Relaxed surfaces of InGa3N4 (Cm)

Miller indices refer to the conventional cell with roughly a = 12.2 Å, b = 3.3 Å, c = 5.7 Å, beta = 117.8°. A slab's termination, or an adsorbate's site, needn't be the most stable one. Unless it was free, the lattice is the bulk crystal's, which may come from another functional.

A (10-1) slab (12 Ga, 4 In and 16 N atoms), relaxed in r2SCAN+rVV10 with the first 16 atoms held:
32
Lattice="3.2579 0 0 0 10.6484 0 0 0 23.9182" pbc="T T F"
N 1.629 0.761 10.004
Ga 1.629 2.684 10.113
Ga 1.629 7.918 10.122
N 1.629 5.966 10.221
N 0 8.496 11.047
In 0 10.619 11.045
N 0 3.311 11.081
Ga 0 5.316 11.078
N 0 6.071 12.837
Ga 0 7.993 12.946
Ga 0 2.578 12.955
N 0 0.627 13.054
N 1.629 3.157 13.881
In 1.629 5.28 13.879
N 1.629 8.62 13.915
Ga 1.629 10.625 13.911
N 0 6.221 7.093
N 0 0.581 7.344
Ga 0 2.374 7.611
Ga 0 7.955 7.594
In 1.629 5.378 8.054
Ga 1.629 0.022 8.153
N 1.629 3.226 8.174
N 1.629 8.711 8.288
N 1.629 0.746 15.744
Ga 1.629 2.677 15.811
Ga 1.629 7.938 15.869
N 1.629 5.984 15.968
Ga 0 5.147 16.506
N 0 3.326 16.564
In 0 10.473 16.644
N 0 8.449 16.697

A (010) slab (21 Ga, 7 In and 28 N atoms), relaxed in r2SCAN+rVV10:
56
Lattice="5.6672 0 0 0.0559 10.6483 0 0 0 24.1138" pbc="T T F"
N 1.872 4.542 6.981
In 0.076 0.062 7.109
N 5.635 2.098 7.208
N 2.034 9.897 7.158
N 0.129 7.239 7.33
Ga 1.681 2.768 7.446
Ga 0.28 5.397 7.404
Ga 1.765 8.114 7.498
In 2.912 5.298 8.657
N 4.666 9.874 8.687
Ga 2.892 10.614 8.735
N 2.845 1.973 8.803
Ga 4.717 2.661 8.786
N 4.89 4.615 8.808
Ga 4.768 7.944 8.801
N 2.91 7.406 8.858
N 5.656 2.105 10.44
N 1.852 4.554 10.374
Ga 0.081 5.308 10.443
N 2.063 9.973 10.421
In 5.708 10.627 10.386
Ga 1.883 2.622 10.454
N 0.075 7.318 10.454
Ga 1.954 8.015 10.471
N 2.861 1.987 12.057
Ga 4.748 2.688 12.057
N 4.887 4.645 12.057
In 2.872 5.3 12.057
N 2.892 7.425 12.057
Ga 4.78 7.944 12.057
N 4.677 9.875 12.057
Ga 2.907 10.625 12.057
Ga 1.954 8.015 13.643
N 5.656 2.105 13.674
Ga 1.883 2.622 13.659
N 1.852 4.554 13.74
Ga 0.081 5.308 13.671
N 0.075 7.318 13.659
N 2.063 9.973 13.693
In 5.708 10.627 13.728
N 2.845 1.973 15.311
Ga 4.717 2.661 15.328
N 4.89 4.615 15.306
N 2.91 7.406 15.255
Ga 4.768 7.944 15.313
N 4.666 9.874 15.427
Ga 2.892 10.614 15.379
In 2.912 5.298 15.457
Ga 1.765 8.114 16.616
Ga 1.681 2.768 16.668
Ga 0.28 5.397 16.71
N 0.129 7.239 16.784
N 5.635 2.098 16.906
In 0.076 0.062 17.004
N 2.034 9.897 16.956
N 1.872 4.542 17.133

A (11-1) slab (12 Ga, 4 In and 16 N atoms), relaxed in r2SCAN+rVV10 with the first 16 atoms held:
32
Lattice="6.2347 0 0 -2.8332 5.5822 0 0 0 23.8148" pbc="T T F"
N 2.66 0.271 9.995
In 0.853 1.386 9.994
N 4.227 3.111 10.012
Ga 2.521 4.164 10.011
Ga 3.999 1.343 10.946
N 1.078 3.261 10.888
Ga -0.608 4.188 10.942
N 5.616 0.246 10.996
N 3.511 1.654 12.82
In 1.704 2.768 12.819
N -1.157 4.493 12.837
Ga 3.372 5.547 12.835
N 1.93 4.643 13.712
N 0.232 1.629 13.82
Ga 4.85 2.725 13.771
Ga 0.243 5.57 13.766
N -1.023 4.463 7.212
In -2.748 5.515 7.166
N 3.35 1.745 7.345
Ga 1.807 2.719 7.483
N 0.204 1.857 7.954
Ga 4.759 2.824 8.056
N 1.911 4.498 8.131
Ga 0.268 5.565 8.068
N 4.297 3.065 15.632
N 2.499 0.338 15.687
Ga 0.774 1.38 15.769
In 2.523 4.203 15.782
Ga 4.085 1.286 16.291
Ga -0.448 4.071 16.267
N 1.011 3.058 16.594
N 5.644 0.455 16.694

A (31-3) slab (21 Ga, 7 In and 28 N atoms), relaxed in r2SCAN+rVV10 with the first 24 atoms held:
56
Lattice="7.7524 0 0 0.4597 7.7592 0 0 0 24.3332" pbc="T T F"
N 7.029 7.691 10.438
Ga 5.212 1.295 10.533
N 7.616 4.244 10.524
Ga 1.624 5.106 10.541
In 6.162 5.792 10.523
N 3.402 0.455 10.553
Ga 2.03 1.917 10.551
N 2.925 3.65 10.626
N 0.87 1.862 12.073
N 5.455 2.385 12.188
Ga 7.266 3.226 12.167
Ga 4.084 3.847 12.185
N 1.917 6.175 12.158
Ga 3.678 7.036 12.175
In 0.464 7.722 12.157
N 4.979 5.58 12.261
N 2.924 3.793 13.707
N 3.511 0.346 13.793
Ga 5.272 1.207 13.809
In 2.058 1.893 13.791
N 7.509 4.315 13.822
Ga 1.567 5.156 13.801
Ga 6.138 5.777 13.819
N 7.032 7.51 13.895
N 2.813 3.895 7.027
In 2.135 1.953 7.206
N 3.494 0.423 7.298
N 7.124 7.579 7.306
N 7.462 4.4 7.43
Ga 1.458 5.018 7.543
Ga 6.375 5.883 7.517
Ga 5.245 0.972 7.565
In 4.053 3.859 8.752
N 4.947 5.76 8.762
Ga 0.006 0.019 8.883
N 0.883 1.739 8.942
N 5.539 2.334 8.894
Ga 7.3 3.164 8.902
Ga 3.594 7.144 8.871
N 1.813 6.312 8.952
N 5.558 2.303 15.395
N 5.004 5.742 15.417
Ga 3.614 7.08 15.444
N 0.835 1.689 15.548
Ga 7.289 3.152 15.464
In 4.111 3.854 15.493
N 1.801 6.268 15.455
Ga 8.176 7.717 15.538
Ga 5.203 1.03 16.783
Ga 1.507 4.865 16.786
N 3.419 0.519 16.929
Ga 2.213 1.919 16.868
N 7.549 4.197 17.048
In 6.319 5.824 17.083
N 2.833 3.648 17.164
N 7.113 7.722 17.152

A (10-1) slab (18 Ga, 6 In and 24 N atoms), relaxed in r2SCAN+rVV10 with the first 16 atoms held:
48
Lattice="3.2579 0 0 0 10.6484 0 0 0 29.5853" pbc="T T F"
N 0 6.071 12.837
Ga 0 7.993 12.946
Ga 0 2.578 12.955
N 0 0.627 13.054
N 1.629 3.157 13.881
In 1.629 5.28 13.879
N 1.629 8.62 13.915
Ga 1.629 10.625 13.911
N 1.629 0.732 15.671
Ga 1.629 2.654 15.78
Ga 1.629 7.888 15.789
N 1.629 5.936 15.888
N 0 3.281 16.748
Ga 0 5.286 16.745
N 0 8.466 16.714
In 0 10.589 16.712
N 0 6.257 7.064
N 0 0.578 7.35
Ga 0 2.366 7.66
Ga 0 7.965 7.652
In 1.629 5.373 7.98
Ga 1.629 0.016 8.153
N 1.629 3.232 8.211
N 1.629 8.709 8.361
N 1.629 0.803 9.988
N 1.629 5.941 10.149
Ga 1.629 2.716 10.181
Ga 1.629 7.88 10.21
Ga 0 5.342 11.037
In 0 10.642 11.017
N 0 3.336 11.096
N 0 8.509 11.072
N 0 6.046 18.521
Ga 0 2.551 18.609
Ga 0 7.978 18.623
N 0 0.592 18.748
N 1.629 3.115 19.491
In 1.629 5.233 19.535
N 1.629 8.591 19.562
Ga 1.629 10.573 19.583
N 1.629 0.713 21.409
Ga 1.629 2.643 21.435
Ga 1.629 7.908 21.526
N 1.629 5.955 21.622
N 0 3.297 22.183
Ga 0 5.118 22.153
In 0 10.449 22.315
N 0 8.423 22.35

A (11-1) slab (18 Ga, 6 In and 24 N atoms), relaxed in r2SCAN+rVV10 with the first 16 atoms held:
48
Lattice="6.2347 0 0 -2.8332 5.5822 0 0 0 29.4637" pbc="T T F"
N 3.511 1.654 12.82
In 1.704 2.768 12.819
N -1.157 4.493 12.837
Ga 3.372 5.547 12.835
N 1.93 4.643 13.712
N 0.232 1.629 13.82
Ga 4.85 2.725 13.771
Ga 0.243 5.57 13.766
N 4.362 3.037 15.644
In 2.555 4.151 15.643
N 2.527 0.294 15.661
Ga 0.822 1.347 15.66
N 5.614 0.444 16.536
Ga 3.927 1.371 16.591
N 1.083 3.012 16.645
Ga -0.534 4.108 16.595
N -1.021 4.471 7.24
In -2.75 5.516 7.154
N 3.343 1.752 7.381
Ga 1.803 2.732 7.505
N 0.197 1.858 7.941
Ga 4.758 2.829 8.075
N 1.921 4.51 8.15
Ga 0.272 5.569 8.1
N 2.65 0.266 10.035
In 0.836 1.356 9.969
N 4.244 3.114 10.048
Ga 2.556 4.169 10.037
N 1.088 3.239 10.85
Ga 3.977 1.355 10.942
Ga -0.603 4.187 10.944
N 5.603 0.256 10.995
N -1.049 4.435 18.446
N 3.374 1.689 18.474
Ga 1.652 2.74 18.509
In 3.38 5.568 18.515
Ga 4.794 2.757 19.341
Ga 0.312 5.496 19.331
N 0.245 1.842 19.443
N 1.912 4.395 19.482
N 2.602 0.246 21.218
N 4.199 3.109 21.285
Ga 2.476 4.144 21.427
In 0.844 1.381 21.505
Ga 4.091 1.256 21.856
Ga -0.443 4.05 21.885
N 5.534 0.242 22.248
N 1.108 3.238 22.364

A (010) slab (33 Ga, 11 In and 44 N atoms), relaxed in r2SCAN+rVV10 with the first 24 atoms held:
88
Lattice="5.6672 0 0 0.0559 10.6483 0 0 0 30.6297" pbc="T T F"
In 5.663 0 13.686
N 5.676 2.123 13.686
Ga 1.911 2.616 13.686
N 1.812 4.539 13.686
Ga 0.056 5.303 13.686
N 0.07 7.307 13.686
Ga 1.948 8.03 13.686
N 2.058 9.981 13.686
N 2.876 1.983 15.315
Ga 4.754 2.706 15.315
N 4.863 4.657 15.315
In 2.858 5.324 15.315
N 2.871 7.447 15.315
Ga 4.773 7.94 15.315
N 4.673 9.863 15.315
Ga 2.918 10.627 15.315
In 5.663 0 16.944
N 5.676 2.123 16.944
Ga 1.911 2.616 16.944
N 1.812 4.539 16.944
Ga 0.056 5.303 16.944
N 0.07 7.307 16.944
Ga 1.948 8.03 16.944
N 2.058 9.981 16.944
N 1.866 4.534 6.97
In 0.075 0.053 7.099
N 5.636 2.088 7.214
N 2.035 9.89 7.154
N 0.128 7.231 7.341
Ga 1.681 2.762 7.447
Ga 0.276 5.388 7.403
Ga 1.763 8.109 7.507
In 2.907 5.295 8.643
N 4.664 9.867 8.674
Ga 2.891 10.609 8.731
N 2.845 1.968 8.804
Ga 4.717 2.656 8.79
N 4.882 4.61 8.806
Ga 4.766 7.938 8.81
N 2.907 7.402 8.873
N 5.659 2.103 10.448
N 1.84 4.548 10.353
Ga 0.071 5.304 10.444
N 2.061 9.971 10.418
In 5.708 10.626 10.367
Ga 1.886 2.617 10.459
N 0.071 7.313 10.472
Ga 1.95 8.014 10.488
In 2.855 5.305 12.024
N 4.678 9.871 12.031
Ga 2.913 10.625 12.046
N 2.869 1.984 12.061
Ga 4.751 2.695 12.061
N 4.868 4.649 12.057
N 2.881 7.431 12.086
Ga 4.774 7.943 12.073
N 2.881 7.431 18.543
N 2.869 1.984 18.569
Ga 4.751 2.695 18.568
N 4.868 4.649 18.572
In 2.855 5.305 18.606
Ga 4.774 7.943 18.557
N 4.678 9.871 18.599
Ga 2.913 10.625 18.584
Ga 1.95 8.014 20.142
N 5.659 2.103 20.182
Ga 1.886 2.617 20.17
Ga 0.071 5.304 20.185
N 0.071 7.313 20.158
N 2.061 9.971 20.212
N 1.84 4.548 20.276
In 5.708 10.626 20.263
N 2.845 1.968 21.825
Ga 4.717 2.656 21.84
N 4.882 4.61 21.823
N 2.907 7.402 21.757
Ga 4.766 7.938 21.82
Ga 2.891 10.609 21.899
In 2.907 5.295 21.987
N 4.664 9.867 21.956
Ga 1.763 8.109 23.122
Ga 1.681 2.762 23.183
Ga 0.276 5.388 23.227
N 0.128 7.231 23.289
N 5.636 2.088 23.415
In 0.075 0.053 23.53
N 2.035 9.89 23.475
N 1.866 4.534 23.659

A (31-3) slab (33 Ga, 11 In and 44 N atoms), relaxed in r2SCAN+rVV10 with the first 26 atoms held:
88
Lattice="7.7524 0 0 0.4597 7.7592 0 0 0 30.87" pbc="T T F"
N 4.979 5.58 12.261
N 2.924 3.793 13.707
N 3.511 0.346 13.793
Ga 5.272 1.207 13.809
In 2.058 1.893 13.791
N 7.509 4.315 13.822
Ga 1.567 5.156 13.801
Ga 6.138 5.777 13.819
N 7.032 7.51 13.895
N 4.977 5.723 15.341
N 5.565 2.276 15.427
Ga 7.326 3.138 15.443
In 4.111 3.824 15.425
Ga 3.621 7.086 15.436
N 0.874 1.681 15.529
N 1.811 6.246 15.456
Ga 8.191 7.707 15.453
N 7.031 7.653 16.975
N 3.404 0.417 17.09
Ga 5.215 1.257 17.07
Ga 2.033 1.878 17.087
N 7.619 4.206 17.061
Ga 1.627 5.068 17.078
In 6.165 5.754 17.059
N 2.928 3.612 17.163
N 0.873 1.824 18.609
N 2.804 3.906 6.999
In 2.126 1.964 7.194
N 3.497 0.446 7.324
N 7.136 7.593 7.296
N 7.464 4.406 7.461
Ga 6.388 5.899 7.513
Ga 5.254 0.976 7.589
Ga 1.461 5.023 7.566
In 4.076 3.865 8.694
N 4.947 5.773 8.741
Ga 0.011 0.023 8.883
N 0.888 1.747 8.936
N 5.543 2.337 8.92
Ga 7.303 3.168 8.932
Ga 3.59 7.15 8.882
N 1.814 6.312 8.977
N 7.017 7.694 10.414
Ga 2.05 1.934 10.523
In 6.139 5.781 10.512
N 3.398 0.452 10.581
Ga 5.193 1.305 10.575
N 2.965 3.665 10.564
N 7.613 4.248 10.568
Ga 1.631 5.094 10.588
N 0.881 1.862 12.052
In 8.207 7.724 12.138
N 5.457 2.39 12.205
Ga 7.27 3.224 12.181
Ga 4.079 3.849 12.162
N 1.916 6.18 12.176
Ga 3.675 7.04 12.181
N 5.459 2.354 18.705
Ga 7.268 3.192 18.696
Ga 4.085 3.814 18.738
N 1.916 6.143 18.683
Ga 3.679 6.998 18.695
In 8.205 7.686 18.716
N 4.987 5.546 18.819
N 3.502 0.302 20.29
Ga 5.258 1.173 20.29
In 2.062 1.868 20.328
N 2.955 3.767 20.288
N 7.514 4.284 20.331
Ga 1.571 5.113 20.298
Ga 6.144 5.745 20.388
N 7.034 7.486 20.476
N 5.561 2.264 21.898
Ga 7.291 3.117 21.983
N 5.011 5.717 21.975
N 1.804 6.234 21.971
Ga 3.615 7.048 21.961
N 0.844 1.663 22.086
In 4.132 3.824 22.069
Ga 8.191 7.69 22.09
Ga 5.213 0.996 23.291
Ga 1.512 4.834 23.303
N 3.426 0.494 23.439
Ga 2.219 1.894 23.406
N 7.55 4.172 23.559
In 6.332 5.807 23.637
N 2.832 3.622 23.719
N 7.125 7.705 23.704
